Relaxed structures: Fm-3m LiI(110) on I-42d CuAlSe2(101)

4 cells of LiI(110) on 3 of CuAlSe2(101), with [1-11] along [1-3-1]; the film is strained by +3.4% and −0.9% in the plane and −0.6% along its normal. The learned potential PET-MAD placed the film on the substrate, for up to three pairs of terminations. DFT then relaxed up to 6 Å on each side of the interface, with the rest of the substrate held and the rest of the film rigid, and the same atoms of each slab alone.

The interface (30 Al, 30 Cu, 36 I, 36 Li and 60 Se atoms), relaxed in r2SCAN+rVV10:
192
Lattice="8.3629 6.1718 0 -8.3629 6.1718 0 0 0 56" pbc="T T F"
Se -1.771 1.655 6.741
Se -4.559 7.827 6.741
Se 1.016 7.827 6.741
Cu -0.116 0.36 7.526
Cu -2.904 6.532 7.526
Cu 2.671 6.532 7.526
Cu -0.342 2.908 8.078
Cu -3.129 9.079 8.078
Cu 2.446 9.079 8.078
Se -6.841 5.214 8.366
Se -1.266 5.214 8.366
Se 4.31 5.214 8.366
Al -5.476 7.189 8.819
Al 0.099 7.189 8.819
Al 5.674 7.189 8.819
Se 1.459 2.843 9.58
Se -1.329 9.015 9.58
Se 4.247 9.015 9.58
Al -2.781 4.758 10.172
Al 2.794 4.758 10.172
Al 0.006 10.93 10.172
Se -4.184 6.59 10.79
Se 1.391 6.591 10.79
Se 6.966 6.59 10.79
Cu 0 2.277 11.408
Cu -2.788 8.448 11.408
Cu 2.787 8.448 11.408
Se -1.405 4.128 12.037
Se 4.17 4.128 12.037
Se 1.382 10.3 12.037
Cu -5.575 5.986 12.659
Cu 0 5.986 12.659
Cu 5.575 5.986 12.659
Se 1.394 1.677 13.291
Se -1.394 7.849 13.291
Se 4.181 7.849 13.291
Al -2.788 3.53 13.902
Al 2.788 3.53 13.902
Al 0 9.701 13.902
Se -4.17 5.387 14.524
Se 1.405 5.387 14.524
Se 6.98 5.387 14.524
Al 0 1.073 15.146
Al -2.788 7.245 15.146
Al 2.788 7.245 15.146
Se -1.394 2.926 15.758
Se -4.181 9.098 15.758
Se 1.394 9.098 15.758
Cu -5.575 4.789 16.39
Cu 0 4.789 16.39
Cu 5.575 4.789 16.39
Se -6.981 6.646 17.011
Se -1.405 6.646 17.011
Se 4.17 6.646 17.011
Cu -2.788 2.333 17.633
Cu 2.788 2.333 17.633
Cu 0 8.504 17.633
Se -4.181 4.195 18.265
Se 1.394 4.195 18.265
Se -1.394 10.367 18.265
Al -2.788 6.048 18.877
Al 2.788 6.048 18.877
Al 0 12.22 18.877
Se -1.382 1.734 19.498
Se -4.17 7.906 19.498
Se 1.405 7.906 19.498
Al 0 3.592 20.12
Al -2.788 9.763 20.12
Al 2.788 9.763 20.12
Se -6.969 5.444 20.732
Se -1.394 5.444 20.732
Se 4.181 5.444 20.732
Cu -5.575 7.307 21.364
Cu 0 7.307 21.364
Cu 5.575 7.307 21.364
Se 1.382 2.993 21.985
Se -1.405 9.165 21.985
Se 4.17 9.165 21.985
Cu -2.788 4.851 22.607
Cu 2.788 4.851 22.607
Cu 0 11.023 22.607
Se -4.181 6.714 23.239
Se 1.394 6.714 23.239
Se 6.969 6.714 23.239
Al 0 2.394 23.851
Al -2.788 8.566 23.851
Al 2.788 8.566 23.851
Se -1.382 4.252 24.473
Se 4.193 4.252 24.473
Se 1.405 10.424 24.473
Al -5.575 6.11 25.094
Al 0 6.11 25.094
Al 5.575 6.11 25.094
Se 1.401 1.797 25.709
Se -1.388 7.973 25.714
Se 4.18 7.952 25.712
Cu -2.781 3.629 26.333
Cu 2.866 3.603 26.402
Cu 0.026 9.824 26.357
Se -4.139 5.537 26.909
Se 1.433 5.5 26.912
Se 6.93 5.478 26.949
Cu -0.032 1.172 27.54
Cu -2.802 7.416 27.591
Cu 2.884 7.301 27.652
Se -1.403 3.057 28.213
Se 1.513 9.23 28.154
Se -4.196 9.212 28.375
Al 0.003 4.962 28.734
Al -5.551 5.007 28.751
Al 5.591 4.946 28.879
Se -7.065 6.695 29.421
Se -1.313 6.831 29.42
Se 4.162 6.714 29.595
Al -2.904 2.487 30.003
Al 2.476 2.466 30.008
Al 0.04 8.727 29.951
Se 1.212 4.335 30.644
Se -4.142 4.452 30.604
Se -1.189 10.633 30.571
Li -2.134 5.704 31.53
I 1.66 8.213 32.092
I -1.744 1.977 32.327
Li -5.853 4.885 32.591
Li 2.214 5.474 32.632
I -5.718 7.821 32.647
Li -1.894 10.559 32.936
I -1.99 7.843 33.126
I 4.345 5.223 34.452
Li 0.415 1.906 34.575
I 0.237 11.223 34.633
I -3.983 4.699 34.744
I 0.297 4.853 34.695
Li 4.729 8.04 34.659
Li 0.18 7.789 34.781
Li -3.913 7.544 34.955
Li 2.336 4.915 36.729
I 2.324 7.985 36.719
I -1.77 1.821 36.768
I 2.382 1.852 36.774
Li -6.028 4.787 36.768
Li -1.782 4.864 36.777
Li 6.59 4.945 36.804
I -1.821 8.047 36.934
Li 0.285 1.836 38.879
I -3.897 4.922 38.879
I 0.285 4.922 38.879
I 4.466 4.922 38.879
Li -3.897 8.008 38.879
Li 0.285 8.008 38.879
Li 4.466 8.008 38.879
I 0.285 11.094 38.879
I -1.806 1.836 40.977
I 2.376 1.836 40.977
Li -5.987 4.922 40.977
Li -1.806 4.922 40.977
Li 2.376 4.922 40.977
Li 6.557 4.922 40.977
I -1.806 8.008 40.977
I 2.376 8.008 40.977
Li 0.285 1.836 43.075
I -3.897 4.922 43.075
I 0.285 4.922 43.075
I 4.466 4.922 43.075
Li -3.897 8.008 43.075
Li 0.285 8.008 43.075
Li 4.466 8.008 43.075
I 0.285 11.094 43.075
I -1.809 1.836 45.15
I 2.373 1.836 45.15
Li -5.99 4.931 45.079
Li -1.809 4.931 45.079
Li 2.373 4.931 45.079
Li 6.554 4.931 45.079
I -1.809 8.008 45.15
I 2.373 8.008 45.15
I -3.896 4.917 47.171
I 0.285 4.917 47.171
I 4.467 4.917 47.171
I 0.285 11.089 47.171
Li 0.295 1.846 47.412
Li -3.886 8.017 47.412
Li 0.295 8.017 47.412
Li 4.477 8.017 47.412
Li -5.986 4.936 48.948
Li -1.804 4.936 48.948
Li 2.377 4.936 48.948
Li 6.559 4.936 48.948
I -1.799 1.837 49.338
I 2.383 1.837 49.338
I -1.799 8.009 49.338
I 2.383 8.009 49.338

The strained slab of Fm-3m LiI(110) alone (36 I and 36 Li atoms), relaxed in r2SCAN+rVV10:
72
Lattice="8.3629 6.1718 0 -8.3629 6.1718 0 0 0 30.24" pbc="T T F"
I -1.806 2.039 6.729
I -5.964 7.835 6.734
I -1.769 7.8 6.767
I 2.384 8.227 6.785
Li -1.796 4.785 7.203
Li -5.974 5.096 7.2
Li 2.376 5.564 7.266
Li -1.792 10.468 7.262
Li 0.296 1.846 8.593
Li -3.959 7.904 8.672
Li 4.576 8.127 8.689
Li 0.322 8.01 8.779
I 4.477 4.925 8.867
I 0.25 11.094 8.947
I -3.888 4.934 9.021
I 0.342 4.923 8.957
I -1.794 1.842 10.984
I 2.379 1.843 10.979
I -1.802 8.026 10.979
I 2.385 8.01 10.979
Li 2.393 4.815 11.059
Li -5.983 4.86 11.073
Li -1.788 5.072 11.078
Li 6.563 5.056 11.059
Li 0.295 1.844 13.053
I -3.886 4.929 13.053
I 0.295 4.929 13.053
I 4.477 4.929 13.053
Li -3.886 8.015 13.053
Li 0.295 8.015 13.053
Li 4.477 8.015 13.053
I 0.295 11.101 13.053
I -1.796 1.844 15.151
I 2.386 1.844 15.151
Li -5.977 4.929 15.151
Li -1.795 4.929 15.151
Li 2.386 4.929 15.151
Li 6.567 4.929 15.151
I -1.796 8.015 15.151
I 2.386 8.015 15.151
Li 0.295 1.844 17.249
I -3.886 4.929 17.249
I 0.295 4.929 17.249
I 4.477 4.929 17.249
Li -3.886 8.015 17.249
Li 0.295 8.015 17.249
Li 4.477 8.015 17.249
I 0.295 11.101 17.249
I -1.798 1.844 19.323
I 2.383 1.844 19.323
Li -5.98 4.939 19.253
Li -1.798 4.939 19.253
Li 2.383 4.939 19.253
Li 6.565 4.939 19.253
I -1.798 8.015 19.323
I 2.383 8.015 19.323
I -3.886 4.925 21.344
I 0.296 4.925 21.344
I 4.477 4.924 21.344
I 0.296 11.096 21.344
Li 0.305 1.853 21.585
Li -3.876 8.025 21.585
Li 0.305 8.025 21.585
Li 4.487 8.025 21.585
Li -5.975 4.943 23.122
Li -1.794 4.943 23.122
Li 2.388 4.943 23.122
Li 6.569 4.943 23.122
I -1.789 1.845 23.511
I 2.393 1.845 23.511
I -1.789 8.016 23.511
I 2.393 8.016 23.511

The interface (30 Al, 30 Cu, 36 I, 36 Li and 60 Se atoms), relaxed in r2SCAN+rVV10:
192
Lattice="8.3629 6.1718 0 -8.3629 6.1718 0 0 0 56" pbc="T T F"
Se -6.954 5.327 6.812
Se -1.379 5.327 6.812
Se 4.197 5.327 6.812
Se 1.351 2.928 7.772
Se -1.437 9.099 7.772
Se 4.138 9.099 7.772
Al -6.021 7.01 8.059
Al -0.446 7.01 8.059
Al 5.13 7.01 8.059
Al -2.78 4.652 8.559
Al 2.795 4.652 8.559
Al 0.007 10.823 8.559
Se -4.081 6.588 9.314
Se 1.495 6.588 9.314
Se 7.07 6.588 9.314
Cu 0.175 2.303 9.754
Cu -2.612 8.474 9.754
Cu 2.963 8.474 9.754
Se -1.405 4.068 10.468
Se 4.17 4.068 10.468
Se 1.383 10.24 10.468
Cu -5.617 5.962 11.044
Cu -0.042 5.962 11.044
Cu 5.533 5.962 11.044
Se 1.403 1.677 11.74
Se -1.385 7.849 11.74
Se 4.191 7.849 11.74
Al -2.788 3.53 12.336
Al 2.788 3.53 12.336
Al 0 9.701 12.336
Se -4.17 5.387 12.958
Se 1.405 5.387 12.958
Se 6.98 5.387 12.958
Al 0 1.073 13.58
Al -2.788 7.245 13.58
Al 2.788 7.245 13.58
Se -1.394 2.926 14.191
Se -4.181 9.098 14.191
Se 1.394 9.098 14.191
Cu -5.575 4.789 14.823
Cu 0 4.789 14.823
Cu 5.575 4.789 14.823
Se -6.981 6.646 15.445
Se -1.405 6.646 15.445
Se 4.17 6.646 15.445
Cu -2.788 2.333 16.067
Cu 2.788 2.333 16.067
Cu 0 8.504 16.067
Se -4.181 4.195 16.699
Se 1.394 4.195 16.699
Se -1.394 10.367 16.699
Al -2.788 6.048 17.31
Al 2.788 6.048 17.31
Al 0 12.22 17.31
Se -1.382 1.734 17.932
Se -4.17 7.906 17.932
Se 1.405 7.906 17.932
Al 0 3.592 18.554
Al -2.788 9.763 18.554
Al 2.788 9.763 18.554
Se -6.969 5.444 19.166
Se -1.394 5.444 19.166
Se 4.181 5.444 19.166
Cu -5.575 7.307 19.797
Cu 0 7.307 19.797
Cu 5.575 7.307 19.797
Se 1.382 2.993 20.419
Se -1.405 9.165 20.419
Se 4.17 9.165 20.419
Cu -2.788 4.851 21.041
Cu 2.788 4.851 21.041
Cu 0 11.023 21.041
Se -4.181 6.714 21.673
Se 1.394 6.714 21.673
Se 6.969 6.714 21.673
Al 0 2.394 22.285
Al -2.788 8.566 22.285
Al 2.788 8.566 22.285
Se -1.382 4.252 22.906
Se 4.193 4.252 22.906
Se 1.405 10.424 22.906
Al -5.575 6.11 23.528
Al 0 6.11 23.528
Al 5.575 6.11 23.528
Se 1.394 1.791 24.14
Se -1.394 7.962 24.14
Se 4.181 7.962 24.14
Cu -2.788 3.654 24.772
Cu 2.788 3.654 24.772
Cu 0 9.825 24.772
Se -4.193 5.511 25.393
Se 1.382 5.511 25.393
Se 6.958 5.511 25.393
Cu 0.02 1.184 26.036
Cu -2.753 7.337 26.034
Cu 2.808 7.357 26.047
Se -1.401 3.047 26.638
Se -4.148 9.217 26.614
Se 1.377 9.205 26.639
Al -5.597 4.889 27.236
Al -0.031 4.901 27.214
Al 5.61 4.88 27.257
Se -6.96 6.754 27.921
Se -1.376 6.765 27.924
Se 4.311 6.8 27.856
Al 2.849 2.426 28.471
Al -2.675 2.468 28.588
Al 0.053 8.602 28.56
Se 1.472 4.339 28.977
Se -4.197 4.308 29.095
Se -1.323 10.512 29.103
Cu 2.513 6.437 29.256
Cu -3.139 6.396 29.435
Cu -0.013 0.098 29.81
Se -1.494 1.845 30.526
Se -4.441 8.036 30.512
Se 1.257 7.962 30.469
Cu 2.354 10.013 30.492
Cu 0.013 3.559 30.624
Cu -3.025 9.861 30.555
I -7.192 5.426 32.143
Li 1.944 1.902 32.235
I -2.899 4.987 32.614
I 1.146 4.64 32.722
I 5.267 5.123 32.668
Li -2.991 7.766 32.736
Li 5.513 8.122 32.669
Li 1.142 7.407 32.869
Li -0.868 11.183 34.445
I 3.265 8.147 34.516
I -0.87 8.197 34.537
Li -0.952 4.656 34.623
Li -4.941 4.95 34.556
I -0.893 1.792 34.714
Li 3.354 4.747 34.685
I -5.012 8.001 34.707
I 1.244 11.13 36.642
Li 1.197 1.846 36.726
I 1.235 5.008 36.723
Li -2.907 8.015 36.742
Li 5.423 7.968 36.698
Li 1.251 8.089 36.699
I -2.934 4.971 36.751
I 5.408 4.955 36.752
I -0.85 1.883 38.806
Li -5.031 4.969 38.806
Li -0.85 4.969 38.806
Li 3.332 4.969 38.806
I -5.031 8.055 38.806
I -0.85 8.055 38.806
I 3.332 8.055 38.806
Li -0.85 11.14 38.806
Li 1.241 1.883 40.904
I -2.94 4.969 40.904
I 1.241 4.969 40.904
I 5.423 4.969 40.904
Li -2.94 8.055 40.904
Li 1.241 8.055 40.904
Li 5.423 8.055 40.904
I 1.241 11.14 40.904
I -0.85 1.883 43.002
Li -5.031 4.969 43.002
Li -0.85 4.969 43.002
Li 3.332 4.969 43.002
I -5.031 8.055 43.002
I -0.85 8.055 43.002
I 3.332 8.055 43.002
Li -0.85 11.14 43.002
Li 1.238 1.892 45.006
Li -2.943 8.064 45.006
Li 1.238 8.064 45.006
Li 5.42 8.064 45.006
I -2.943 4.969 45.076
I 1.238 4.969 45.076
I 5.42 4.969 45.076
I 1.238 11.14 45.076
I -0.849 1.878 47.098
I -5.031 8.05 47.098
I -0.849 8.05 47.098
I 3.332 8.05 47.098
Li -5.021 4.978 47.339
Li -0.839 4.978 47.339
Li 3.342 4.978 47.339
Li -0.839 11.15 47.339
Li 1.243 1.897 48.875
Li -2.939 8.069 48.875
Li 1.243 8.069 48.875
Li 5.424 8.069 48.875
I -2.933 4.97 49.265
I 1.248 4.97 49.265
I 5.429 4.97 49.265
I 1.248 11.142 49.265
